Relaxed structures from a DFT study of F on O's site in amorphous In-Ga oxide (In:Ga = 3:1)

They can include metastable forms and reference structures, such as a clean host or a free molecule. Learned potentials proposed many of the starting structures, and made any amorphous part.

A periodic cell (FGa18In54O107, charge +1), relaxed in r2SCAN:
180
Lattice="13.272 0 0 0 13.272 0 0 0 13.272" pbc="T T T"
O 8.676 7.337 0.067
O 5.852 2.388 0.18
O 5.179 12.902 0.249
O 8.582 4.762 0.302
O 9.2 9.871 0.345
O 3.26 2.268 0.445
O 3.675 5.173 0.374
O 11.415 2.758 0.494
O 1.139 6.969 0.497
O 3.543 10.435 0.705
O 5.871 7.272 0.797
In 12.159 0.591 0.874
Ga 12.749 10.712 0.949
In 9.55 11.799 1.013
Ga 7.413 6.165 1.099
In 12.753 4.195 1.225
O 6.394 10.293 1.224
In 6.96 0.822 1.264
O 11.313 5.769 1.259
In 12.565 7.555 1.279
In 4.721 3.699 1.497
In 9.639 2.908 1.558
O 1.52 3.99 1.656
Ga 9.11 8.678 1.727
In 4.902 8.929 1.903
In 4.091 12.125 1.914
O 6.459 4.759 1.988
O 11.384 11.351 2.01
In 2.034 1.89 2.087
In 2.321 5.991 2.086
O 0.062 9.435 2.177
O 10.813 8.164 2.325
O 0.253 0.796 2.464
O 10.647 1.134 2.482
O 8.414 7.024 2.575
O 3.167 7.929 2.617
O 7.984 2.057 2.676
Ga 10.176 6.155 2.704
O 8.388 12.368 2.65
O 5.757 0.024 2.862
O 9.365 4.48 2.967
O 2.871 0.102 3.082
O 3.774 2.753 3.096
O 12.232 3.723 3.143
O 0.484 6.669 3.126
In 6.804 11.148 3.211
O 8.328 9.539 3.35
O 4.747 10.712 3.375
O 3.836 5.365 3.491
In 7.464 3.913 3.634
O 5.877 8.031 3.661
In 1.519 8.673 3.749
In 11.748 10.06 3.652
In 12.128 1.834 3.909
O 1.983 10.761 3.927
In 9.094 0.514 3.97
In 1.038 12.691 4.075
Ga 7.62 7.851 4.187
In 4.836 1.3 4.258
In 12.907 5.139 4.446
O 10.867 6.192 4.456
Ga 3.559 3.938 4.703
In 4.407 7.002 4.69
O 5.903 3.188 4.808
O 12.506 11.773 4.791
O 1.606 4.331 4.958
O 10.474 9.277 5.043
O 0.458 1.155 5.054
O 7.859 6.081 5.146
O 13.146 9.086 5.107
In 3.627 11.334 5.116
O 10.723 1.001 5.201
Ga 8.89 10.226 5.272
O 7.65 1.021 5.373
O 7.016 11.04 5.446
O 9.612 11.92 5.448
Ga 9.576 5.334 5.537
O 2.581 7.714 5.484
O 3.333 2.286 5.638
O 9.068 3.592 5.62
O 4.697 13.059 5.751
O 12.223 3.512 5.93
O 7.994 8.658 5.887
In 11.511 7.777 5.978
Ga 11.249 12.561 6.107
O 3.908 5.157 6.226
O 13.064 6.337 6.244
Ga 0.256 10.552 6.24
In 1.098 2.633 6.268
O 1.637 11.88 6.256
In 7.265 2.814 6.543
In 1.886 5.844 6.486
O 5.533 7.417 6.492
O 4.277 10.001 6.487
In 6.753 12.861 6.484
Ga 7.012 6.375 6.842
In 6.254 9.416 6.821
In 10.473 2.331 6.855
O 10.346 6.091 7.057
O 12.11 11.228 7.271
O 6.552 4.64 7.402
In 2.981 8.753 7.441
In 3.937 1.313 7.453
O 11.427 0.543 7.552
O 6.011 1.466 7.61
In 12.255 4.9 7.67
O 1.086 9.66 7.745
O 1.04 4.198 7.771
Ga 4.742 4.632 7.842
O 1.772 1.389 7.913
O 11.34 8.539 7.971
O 8.677 2.295 8.119
O 1.944 7.005 8.188
F 9.323 10.315 8.151
In 1.598 12.574 8.197
O 7.78 7.045 8.366
O 3.861 3.182 8.473
O 11.126 3.438 8.521
O 7.16 12.504 8.486
O 3.64 12.706 8.505
Ga 11.238 10.34 8.633
In 0.149 8.082 8.837
O 6.05 10.097 8.788
In 9.858 7.107 8.921
O 4.866 5.803 9.265
O 12.19 6.346 9.253
In 7.172 1.378 9.438
In 1.934 3.113 9.369
O 3.766 8.559 9.378
In 11.739 0.458 9.546
In 5.292 12.007 9.495
In 8.668 11.643 9.714
O 10.792 11.769 9.8
In 9.6 3.56 9.873
In 3.047 6.619 9.991
O 0.417 12.552 9.966
In 6.838 6.03 10.062
O 12.399 9.594 10.088
O 0.081 1.972 10.165
Ga 5.315 9.092 10.165
O 7.598 3.231 10.449
O 8.972 5.729 10.401
O 8.477 0.218 10.581
O 5.594 0.513 10.609
O 1.965 4.876 10.64
O 9.84 8.544 10.606
O 1.033 7.491 10.727
O 10.605 1.673 10.875
O 6.486 7.954 10.992
O 2.779 2.248 11.14
In 13.09 5.779 11.079
O 11.113 4.473 11.243
O 7.652 10.637 11.203
O 4.886 10.696 11.253
In 1.32 0.703 11.437
In 0.054 11.012 11.353
Ga 11.446 8.684 11.464
O 1.91 10.123 11.624
In 12.187 2.765 11.775
O 3.742 7.424 11.889
In 8.198 8.792 11.927
O 2.937 12.825 11.931
O 6.137 5.28 11.969
Ga 9.339 0.711 12.09
In 4.396 1.149 12.204
O 11.748 7.06 12.248
Ga 3.328 11.088 12.27
In 9.995 5.826 12.423
In 7.273 3.544 12.454
O 0.223 4.368 12.534
In 1.931 8.269 12.452
In 2.26 3.826 12.592
In 6.466 11.422 12.725
Ga 4.91 6.372 12.797
O 12.384 9.579 12.788
O 0.354 1.612 12.987
O 10.666 13.01 12.967
O 8.623 2.041 13.157
O 0.123 12.081 13.203
O 7.975 12.78 13.238

A periodic cell (FGa18In54O107, charge +1), relaxed in HSE06:
180
Lattice="13.272 0 0 0 13.272 0 0 0 13.272" pbc="T T T"
O 7.957 12.786 -0.001
O 8.666 7.358 0.06
O 5.848 2.393 0.165
O 5.171 12.907 0.233
O 8.554 4.796 0.265
O 3.25 2.268 0.433
O 3.669 5.16 0.377
O 9.171 9.883 0.363
O 11.429 2.737 0.495
O 1.129 6.982 0.52
O 3.561 10.474 0.723
O 5.851 7.261 0.801
In 12.173 0.564 0.864
Ga 12.705 10.668 0.954
In 9.531 11.799 1.032
Ga 7.401 6.165 1.096
In 12.753 4.175 1.216
O 6.367 10.303 1.238
In 6.944 0.837 1.256
O 11.348 5.749 1.273
In 12.584 7.525 1.368
In 4.715 3.687 1.476
In 9.662 2.856 1.555
O 1.515 3.994 1.638
Ga 9.109 8.654 1.714
In 4.893 8.934 1.918
In 4.115 12.141 1.921
O 6.449 4.735 1.975
O 11.353 11.307 2.022
In 2.038 1.897 2.081
In 2.315 6 2.093
O 0.038 9.432 2.219
O 10.789 8.107 2.305
O 0.271 0.788 2.445
O 10.669 1.108 2.486
O 8.396 7.004 2.57
O 3.144 7.952 2.608
O 8.013 2.017 2.662
Ga 10.17 6.137 2.691
O 8.392 12.342 2.682
O 5.748 0.062 2.848
O 9.362 4.45 2.917
O 2.878 0.114 3.067
O 3.762 2.781 3.087
O 12.274 3.695 3.145
O 0.492 6.662 3.149
In 6.81 11.137 3.218
O 8.314 9.518 3.347
O 4.76 10.737 3.389
O 3.801 5.393 3.511
In 7.481 3.869 3.586
O 5.857 8.022 3.666
In 11.768 10.106 3.7
In 1.527 8.692 3.772
In 12.146 1.809 3.892
In 9.12 0.485 3.979
O 1.997 10.778 3.97
In 1.065 12.703 4.082
In 4.812 1.318 4.244
Ga 7.606 7.847 4.183
In 12.89 5.125 4.45
O 10.864 6.164 4.447
Ga 3.503 3.958 4.696
In 4.401 7.005 4.713
O 5.969 3.136 4.78
O 12.535 11.801 4.801
O 0.5 1.183 5.021
O 1.588 4.336 4.979
O 10.479 9.244 5.016
O 13.157 9.108 5.128
In 3.649 11.341 5.13
O 10.75 1.002 5.199
O 7.874 6.108 5.158
Ga 8.897 10.213 5.247
O 7.744 1.002 5.427
O 9.662 11.887 5.406
O 2.58 7.718 5.494
O 7.024 11.062 5.452
O 3.353 2.305 5.629
O 9.089 3.608 5.631
Ga 9.573 5.351 5.551
O 4.708 13.073 5.732
O 12.236 3.511 5.947
O 7.974 8.682 5.878
In 11.518 7.779 5.985
Ga 11.262 12.562 6.112
O 3.889 5.165 6.225
O 13.055 6.332 6.234
In 1.075 2.645 6.278
Ga 0.272 10.557 6.277
O 1.638 11.884 6.302
In 7.287 2.812 6.529
In 1.872 5.855 6.493
O 5.543 7.429 6.486
O 4.267 9.986 6.481
In 6.752 12.88 6.484
Ga 7.01 6.378 6.839
In 6.248 9.433 6.813
In 10.47 2.329 6.851
O 10.353 6.121 7.056
O 12.095 11.215 7.267
In 3.952 1.349 7.445
O 6.541 4.638 7.357
In 2.975 8.756 7.455
O 11.426 0.545 7.555
O 6.021 1.479 7.599
In 12.254 4.901 7.668
O 1.036 4.204 7.776
Ga 4.747 4.643 7.829
O 1.083 9.631 7.759
O 1.787 1.415 7.904
O 11.344 8.536 7.983
O 8.676 2.299 8.12
O 1.95 7.004 8.193
F 9.317 10.309 8.189
In 1.628 12.618 8.213
O 7.78 7.036 8.362
O 3.861 3.201 8.466
O 11.095 3.463 8.498
O 7.161 12.517 8.488
O 3.661 12.743 8.491
Ga 11.236 10.339 8.642
In 0.146 8.073 8.85
O 6.02 10.126 8.771
In 9.847 7.116 8.915
O 12.21 6.331 9.249
O 4.878 5.81 9.252
In 7.178 1.386 9.433
In 1.944 3.132 9.366
O 3.773 8.552 9.38
In 11.747 0.445 9.54
In 5.295 12.037 9.497
In 8.665 11.666 9.727
O 10.782 11.781 9.787
In 9.599 3.556 9.868
In 3.058 6.613 9.984
O 0.433 12.538 9.966
O 0.078 1.966 10.149
In 6.832 6.075 10.07
O 12.402 9.601 10.099
Ga 5.313 9.123 10.157
O 8.964 5.741 10.385
O 7.625 3.209 10.463
O 8.453 0.222 10.605
O 5.579 0.545 10.589
O 1.982 4.878 10.642
O 9.846 8.54 10.61
O 1.02 7.473 10.728
O 10.618 1.642 10.868
O 6.494 7.993 10.979
O 2.772 2.255 11.135
In 13.075 5.766 11.078
O 4.885 10.72 11.249
O 7.655 10.655 11.217
O 11.082 4.441 11.25
In 1.323 0.716 11.409
In 0.076 10.997 11.367
Ga 11.458 8.662 11.462
O 1.917 10.109 11.671
In 12.179 2.748 11.765
O 6.121 5.285 11.946
O 3.718 7.394 11.891
In 8.211 8.812 11.921
O 2.922 12.827 11.914
Ga 9.34 0.719 12.096
In 4.385 1.144 12.192
O 11.723 7.023 12.209
Ga 3.333 11.098 12.286
In 7.269 3.553 12.446
In 9.97 5.831 12.392
In 1.912 8.238 12.439
O 0.22 4.345 12.512
In 2.259 3.832 12.584
In 6.467 11.423 12.743
Ga 4.898 6.36 12.799
O 12.395 9.542 12.787
O 0.324 1.572 12.948
O 10.637 13.014 13.003
O 8.627 2.059 13.151
O 0.078 12.04 13.216

A periodic cell (FGa18In54O107, charge -1), relaxed in r2SCAN:
180
Lattice="13.272 0 0 0 13.272 0 0 0 13.272" pbc="T T T"
O 8.661 7.306 0.032
O 7.982 12.748 0.098
O 5.861 2.394 0.173
O 8.584 4.746 0.272
O 9.101 9.834 0.297
O 0.068 11.995 0.33
O 5.204 12.915 0.251
O 3.279 2.276 0.412
O 3.694 5.163 0.379
O 1.163 6.717 0.415
O 11.448 2.665 0.457
O 3.646 10.4 0.682
In 12.215 0.527 0.844
O 5.889 7.246 0.814
In 9.582 11.728 0.975
Ga 7.419 6.113 1.105
In 6.926 0.852 1.25
In 12.789 4.109 1.179
O 11.303 5.61 1.158
Ga 12.621 10.525 1.192
In 12.595 7.376 1.275
O 6.427 10.331 1.283
In 9.688 2.836 1.544
In 4.741 3.711 1.503
O 1.541 3.935 1.636
Ga 9.146 8.554 1.614
O 0.405 9.149 1.722
In 4.946 8.935 1.89
In 4.155 12.084 1.922
O 6.494 4.702 2.005
In 2.108 1.868 2.081
In 2.312 5.944 2.1
O 10.794 7.936 2.206
O 11.192 11.049 2.196
O 0.309 0.843 2.442
O 10.691 1.022 2.44
O 8.404 6.914 2.554
O 3.202 7.9 2.602
O 8.036 1.987 2.68
Ga 10.205 6.084 2.665
O 9.411 4.399 2.921
O 8.68 12.074 2.888
O 5.863 13.248 2.885
O 2.956 0.11 3.079
O 3.808 2.745 3.085
O 12.218 3.698 3.094
O 0.464 6.595 3.107
O 8.489 9.405 3.26
In 6.895 11.042 3.336
O 4.779 10.682 3.376
O 3.845 5.342 3.482
In 1.488 8.759 3.605
In 7.53 3.886 3.664
O 5.94 8.085 3.661
O 2.013 10.824 3.668
In 12.154 1.82 3.842
In 9.109 0.52 4.016
In 10.252 10.68 4.044
In 1.006 12.675 4.012
In 4.851 1.273 4.245
Ga 7.706 7.862 4.155
In 12.902 5.059 4.446
O 10.892 6.158 4.434
In 4.371 7.063 4.588
Ga 3.543 3.913 4.708
O 5.919 3.147 4.769
O 12.455 11.818 4.841
O 1.605 4.286 4.935
In 3.595 11.378 5.026
O 0.406 1.123 5.061
O 7.846 6.077 5.123
O 0.076 9.143 5.124
O 10.72 1.213 5.174
O 7.656 1.019 5.407
O 2.556 7.71 5.43
O 10.338 9.093 5.384
O 6.82 11.061 5.469
O 9.784 12.091 5.468
O 3.31 2.258 5.623
O 9.003 3.655 5.605
Ga 9.584 5.398 5.575
In 11.871 7.841 5.806
O 4.664 13.082 5.76
O 12.245 3.56 5.967
O 7.791 8.482 5.992
Ga 0.257 10.663 6.136
O 1.716 11.925 6.063
Ga 11.385 12.803 6.112
O 3.873 5.104 6.228
O 13.13 6.282 6.201
In 1.086 2.589 6.283
O 4.168 10.066 6.444
In 7.212 2.804 6.548
In 1.914 5.854 6.462
O 5.354 7.438 6.46
In 6.745 12.841 6.491
In 6.114 9.487 6.717
In 10.446 2.485 6.841
Ga 6.857 6.4 6.77
Ga 9.346 8.87 6.937
O 10.397 6.037 7.095
O 6.451 4.623 7.319
In 3.867 1.199 7.429
In 2.976 8.755 7.395
O 12.508 11.623 7.439
O 11.359 0.712 7.561
O 5.975 1.425 7.621
In 12.275 4.974 7.719
O 11.842 8.898 7.74
O 1.063 4.206 7.754
Ga 4.677 4.57 7.842
O 1.72 1.252 7.902
O 1.274 9.96 7.858
F 9.486 10.576 7.923
O 8.645 2.367 8.13
O 1.907 7.068 8.168
In 1.543 12.301 8.158
O 3.836 3.085 8.443
O 7.543 6.902 8.389
O 7.189 12.511 8.512
O 11.132 3.495 8.553
Ga 11.579 10.54 8.647
O 3.58 12.624 8.554
O 6.044 10.098 8.741
In 9.661 7.121 8.898
In 0.245 8.241 8.917
In 1.935 3.12 9.334
O 4.759 5.71 9.296
O 12.261 6.463 9.259
O 3.789 8.548 9.349
In 7.168 1.377 9.435
In 11.824 0.522 9.504
In 5.296 11.999 9.492
In 8.715 11.675 9.719
O 10.815 11.85 9.753
In 9.578 3.618 9.863
In 3.015 6.675 10.018
O 0.105 2.034 10.09
In 6.741 5.953 10.08
Ga 5.329 9.095 10.13
O 0.377 12.537 10.078
O 12.457 9.695 10.18
O 7.567 3.251 10.442
O 8.937 5.743 10.413
O 5.579 0.516 10.598
O 1.963 4.895 10.62
O 9.819 8.584 10.595
O 8.432 0.214 10.652
O 10.614 1.676 10.844
O 1.091 7.551 10.796
O 6.456 7.937 10.992
O 2.821 2.275 11.108
In 13.119 5.835 11.086
O 11.119 4.498 11.241
O 4.879 10.688 11.245
O 7.631 10.658 11.167
In 1.391 0.728 11.297
Ga 11.401 8.762 11.475
In 13.232 11.139 11.626
In 12.201 2.764 11.725
O 1.802 10.145 11.8
O 3.72 7.468 11.945
In 8.175 8.783 11.888
O 6.091 5.255 11.989
O 2.928 12.816 11.982
Ga 9.407 0.725 12.078
In 4.397 1.139 12.2
O 11.792 7.142 12.27
Ga 3.318 11.063 12.267
In 10.032 5.838 12.437
In 7.287 3.538 12.451
O 0.234 4.316 12.479
In 2.291 3.857 12.563
In 1.91 8.279 12.623
O 0.325 1.498 12.85
Ga 4.898 6.394 12.807
O 11.988 9.871 12.798
In 6.488 11.405 12.754
O 10.686 12.949 12.925
O 8.637 2.02 13.145

A periodic cell (FGa18In54O107, charge -1), relaxed in HSE06:
180
Lattice="13.272 0 0 0 13.272 0 0 0 13.272" pbc="T T T"
O 8.669 7.324 0.037
O 7.962 12.75 0.118
O 5.868 2.389 0.175
O 8.545 4.781 0.221
O 5.189 12.903 0.237
O 9.102 9.843 0.319
O 3.281 2.275 0.41
O 3.686 5.146 0.393
O 1.159 6.765 0.442
O 0.036 11.963 0.365
O 11.464 2.657 0.455
O 3.668 10.431 0.71
In 12.221 0.512 0.829
O 5.883 7.221 0.817
In 9.556 11.733 0.997
Ga 7.415 6.099 1.113
In 12.772 4.117 1.168
O 11.314 5.623 1.162
Ga 12.581 10.504 1.232
In 6.911 0.849 1.252
In 12.604 7.374 1.34
O 6.425 10.324 1.285
In 9.708 2.767 1.527
In 4.743 3.697 1.494
O 1.525 3.942 1.592
Ga 9.145 8.532 1.605
O 0.345 9.157 1.842
In 4.947 8.937 1.89
In 4.171 12.104 1.938
O 6.49 4.673 2.011
In 2.099 1.889 2.068
In 2.292 5.951 2.112
O 10.78 7.918 2.214
O 11.146 11.027 2.223
O 0.329 0.836 2.415
O 10.718 0.992 2.433
O 8.397 6.892 2.559
O 3.192 7.921 2.603
O 8.074 1.928 2.667
Ga 10.194 6.058 2.664
O 9.406 4.358 2.848
O 5.829 0.024 2.875
O 8.65 12.064 2.905
O 2.965 0.144 3.056
O 3.775 2.791 3.082
O 12.247 3.687 3.092
O 0.451 6.55 3.107
O 8.475 9.383 3.256
In 6.888 11.024 3.345
O 4.794 10.701 3.377
O 3.797 5.376 3.508
In 7.564 3.818 3.625
O 5.926 8.074 3.642
In 1.515 8.807 3.628
O 2.057 10.854 3.709
In 12.181 1.806 3.803
In 9.146 0.489 4.031
In 10.182 10.617 4.03
In 1.074 12.716 4.03
In 4.801 1.303 4.231
Ga 7.684 7.843 4.161
O 10.865 6.131 4.436
In 12.859 5.059 4.46
In 4.352 7.089 4.584
O 5.991 3.075 4.733
Ga 3.466 3.944 4.709
O 12.572 11.87 4.885
O 0.471 1.195 5.002
O 1.565 4.305 4.959
O 0.11 9.172 5.147
In 3.647 11.382 5.051
O 10.764 1.223 5.156
O 7.852 6.104 5.152
O 2.551 7.719 5.436
O 10.357 9.094 5.415
O 9.879 12.078 5.415
O 7.772 0.989 5.481
O 6.781 11.099 5.466
O 3.319 2.286 5.618
O 9.011 3.662 5.588
Ga 9.574 5.411 5.608
O 4.665 13.116 5.75
In 11.908 7.894 5.85
O 12.238 3.575 5.99
O 7.782 8.536 5.956
Ga 0.339 10.696 6.138
O 1.794 11.948 6.085
Ga 11.444 12.829 6.075
O 3.834 5.103 6.24
O 13.102 6.295 6.205
In 1.055 2.614 6.306
O 5.353 7.45 6.428
O 4.193 10.035 6.43
In 7.231 2.795 6.53
In 1.887 5.872 6.465
In 6.724 12.869 6.494
In 6.138 9.507 6.733
In 10.446 2.478 6.833
Ga 6.812 6.375 6.759
Ga 9.311 8.902 6.944
O 10.373 5.993 7.147
O 6.419 4.6 7.269
In 3.861 1.224 7.422
In 3.011 8.752 7.41
O 11.394 0.711 7.537
O 12.644 11.661 7.487
O 5.966 1.463 7.612
In 12.254 4.97 7.732
O 1.05 4.213 7.766
Ga 4.663 4.549 7.831
O 11.91 8.938 7.764
F 9.028 10.59 7.795
O 1.712 1.266 7.887
O 1.325 9.945 7.872
O 8.647 2.38 8.121
O 1.945 7.068 8.166
In 1.538 12.338 8.158
O 3.808 3.083 8.45
O 7.462 6.908 8.375
O 7.116 12.555 8.521
O 11.124 3.475 8.552
O 3.562 12.662 8.563
O 6.007 10.139 8.743
Ga 11.736 10.551 8.678
In 9.559 7.176 8.859
In 0.293 8.226 8.924
In 1.921 3.129 9.344
O 4.764 5.685 9.283
O 12.366 6.434 9.254
In 7.173 1.373 9.428
O 3.824 8.521 9.356
In 11.812 0.491 9.483
In 5.259 12.034 9.508
O 10.742 11.8 9.59
In 8.654 11.646 9.661
In 9.56 3.655 9.829
In 3.044 6.651 10.007
O 0.108 2.03 10.078
In 6.715 5.997 10.092
Ga 5.343 9.121 10.135
O 0.338 12.519 10.123
O 12.515 9.698 10.221
O 8.911 5.77 10.368
O 7.602 3.211 10.453
O 8.443 0.183 10.626
O 5.569 0.544 10.605
O 1.985 4.892 10.639
O 9.837 8.581 10.626
O 10.655 1.599 10.844
O 1.126 7.538 10.789
O 6.482 7.972 10.99
O 2.801 2.274 11.119
In 13.146 5.834 11.086
O 11.048 4.451 11.249
O 7.634 10.664 11.181
In 1.376 0.733 11.281
O 4.879 10.707 11.251
Ga 11.426 8.74 11.479
In 12.184 2.752 11.706
In 0.019 11.108 11.687
O 3.737 7.427 11.939
In 8.201 8.803 11.898
O 1.843 10.127 11.852
O 6.067 5.232 11.96
O 2.907 12.816 11.968
Ga 9.408 0.705 12.055
In 4.381 1.133 12.199
O 11.79 7.1 12.231
Ga 3.341 11.082 12.299
In 7.287 3.526 12.438
In 10.017 5.846 12.411
O 0.216 4.308 12.457
In 2.277 3.849 12.569
In 1.943 8.241 12.587
O 0.297 1.472 12.821
Ga 4.896 6.356 12.822
O 12.048 9.804 12.825
In 6.492 11.403 12.765
O 10.66 12.935 12.956
O 8.654 2.018 13.12

A periodic cell (Ga18In54O108), relaxed in r2SCAN:
180
Lattice="13.272 0 0 0 13.272 0 0 0 13.272" pbc="T T T"
O 8.656 7.303 0.026
O 0.098 12.046 0.051
O 5.875 2.373 0.188
O 8.586 4.727 0.291
O 9.101 9.834 0.306
O 5.222 12.911 0.251
O 3.286 2.264 0.423
O 3.703 5.162 0.361
O 1.128 6.782 0.423
O 11.449 2.678 0.477
In 12.209 0.526 0.839
O 5.883 7.253 0.812
O 3.55 10.435 0.764
Ga 12.718 10.605 0.99
In 9.561 11.724 0.981
Ga 7.41 6.113 1.105
In 12.782 4.125 1.198
O 11.314 5.654 1.203
In 6.98 0.788 1.256
In 12.568 7.441 1.286
O 6.308 10.387 1.277
In 9.672 2.846 1.522
In 4.734 3.684 1.485
O 1.547 3.958 1.623
Ga 9.099 8.568 1.643
O 0.312 9.242 1.818
In 4.928 8.91 1.936
In 2.065 1.861 2.05
O 6.471 4.705 1.996
In 4.25 12.071 1.953
In 2.328 5.973 2.07
O 11.343 11.195 2.077
O 10.779 8.014 2.251
O 0.303 0.774 2.443
O 10.697 1.055 2.467
O 8.404 6.897 2.558
O 3.162 7.921 2.61
O 8.041 1.994 2.666
Ga 10.178 6.1 2.668
O 8.441 12.302 2.661
O 5.819 0.041 2.895
O 9.417 4.393 2.944
O 2.956 0.084 3.078
O 3.76 2.764 3.084
O 12.28 3.668 3.124
O 0.476 6.63 3.111
O 8.317 9.392 3.185
In 6.95 11.02 3.329
O 3.828 5.362 3.484
O 4.85 10.705 3.493
In 7.515 3.857 3.618
O 5.894 8.012 3.688
In 1.426 8.696 3.652
In 9.124 0.487 3.948
In 12.157 1.784 3.88
O 1.984 10.745 3.915
In 11.276 10.415 3.979
In 1.106 12.703 4.031
In 4.787 1.286 4.23
Ga 7.68 7.887 4.181
In 12.889 5.103 4.436
O 10.879 6.14 4.434
Ga 3.513 3.94 4.686
In 4.379 7.016 4.677
O 5.967 3.108 4.787
O 12.578 11.895 4.803
O 0.499 1.16 5.032
O 1.591 4.323 4.951
O 13.008 9.193 4.984
O 7.876 6.11 5.146
In 3.618 11.327 5.125
O 10.739 1.014 5.203
O 10.249 9.11 5.158
O 9.919 11.736 5.273
O 7.82 0.973 5.484
Ga 9.57 5.352 5.542
O 2.534 7.725 5.452
O 3.333 2.29 5.627
O 9.065 3.607 5.614
O 7.174 11.053 5.614
O 4.681 13.068 5.758
O 12.226 3.513 5.94
In 11.56 7.758 5.928
O 7.872 8.608 5.968
Ga 8.984 10.225 6.053
Ga 11.36 12.648 6.139
O 3.891 5.153 6.203
O 13.075 6.325 6.22
Ga 0.299 10.552 6.192
O 1.681 11.883 6.244
In 1.077 2.636 6.273
In 7.271 2.828 6.548
In 1.88 5.848 6.473
O 5.438 7.411 6.539
O 4.243 10.038 6.54
In 6.696 12.905 6.504
In 10.46 2.357 6.848
Ga 7.003 6.447 6.818
In 6.18 9.415 6.873
O 10.362 6.074 7.059
O 12.205 11.274 7.271
O 6.544 4.68 7.364
In 2.98 8.707 7.423
In 3.928 1.332 7.456
O 11.459 0.594 7.568
O 6.003 1.502 7.609
In 12.258 4.909 7.682
O 1.09 9.612 7.665
O 1.038 4.204 7.767
Ga 4.742 4.663 7.824
O 1.766 1.391 7.903
O 11.387 8.517 7.925
O 9.36 10.449 7.904
O 8.68 2.308 8.127
O 1.936 6.983 8.194
In 1.583 12.574 8.188
O 3.849 3.21 8.45
O 7.77 7.041 8.378
O 11.12 3.449 8.522
Ga 11.19 10.345 8.537
O 7.077 12.518 8.5
O 3.619 12.738 8.539
In 0.145 8.095 8.846
O 6.01 10.093 8.837
In 9.859 7.099 8.893
O 4.853 5.809 9.272
O 12.202 6.34 9.274
In 7.194 1.338 9.439
In 1.935 3.131 9.365
O 3.727 8.57 9.389
In 5.252 12.002 9.54
In 11.723 0.418 9.564
In 8.656 11.561 9.587
O 10.829 11.739 9.812
In 9.596 3.561 9.876
In 3.034 6.637 10.016
O 12.398 9.578 10.05
O 0.425 12.542 9.98
O 0.093 1.968 10.14
In 6.833 6.021 10.055
Ga 5.266 9.088 10.209
O 7.597 3.194 10.447
O 8.97 5.708 10.391
O 8.523 0.138 10.526
O 9.804 8.52 10.544
O 5.612 0.507 10.632
O 1.98 4.882 10.645
O 1.047 7.504 10.751
O 10.604 1.651 10.873
O 6.442 7.933 11.011
O 2.806 2.252 11.119
In 13.102 5.798 11.112
O 7.626 10.628 11.154
O 11.113 4.462 11.257
O 4.832 10.679 11.297
In 1.358 0.705 11.39
Ga 11.404 8.7 11.41
In 13.196 11.051 11.388
In 12.195 2.738 11.749
O 1.794 10.133 11.765
O 3.731 7.453 11.923
In 8.181 8.779 11.881
O 2.95 12.816 11.941
O 6.139 5.268 11.966
Ga 9.335 0.64 12.066
In 4.412 1.138 12.213
O 11.755 7.105 12.257
Ga 3.267 11.073 12.337
In 7.283 3.52 12.445
In 10.008 5.812 12.43
O 0.228 4.313 12.496
In 1.9 8.253 12.535
In 2.281 3.833 12.579
O 12.043 9.813 12.703
In 6.476 11.398 12.715
Ga 4.924 6.384 12.787
O 0.383 1.572 12.954
O 10.672 12.96 12.96
O 8.637 1.999 13.126
O 7.996 12.746 13.228
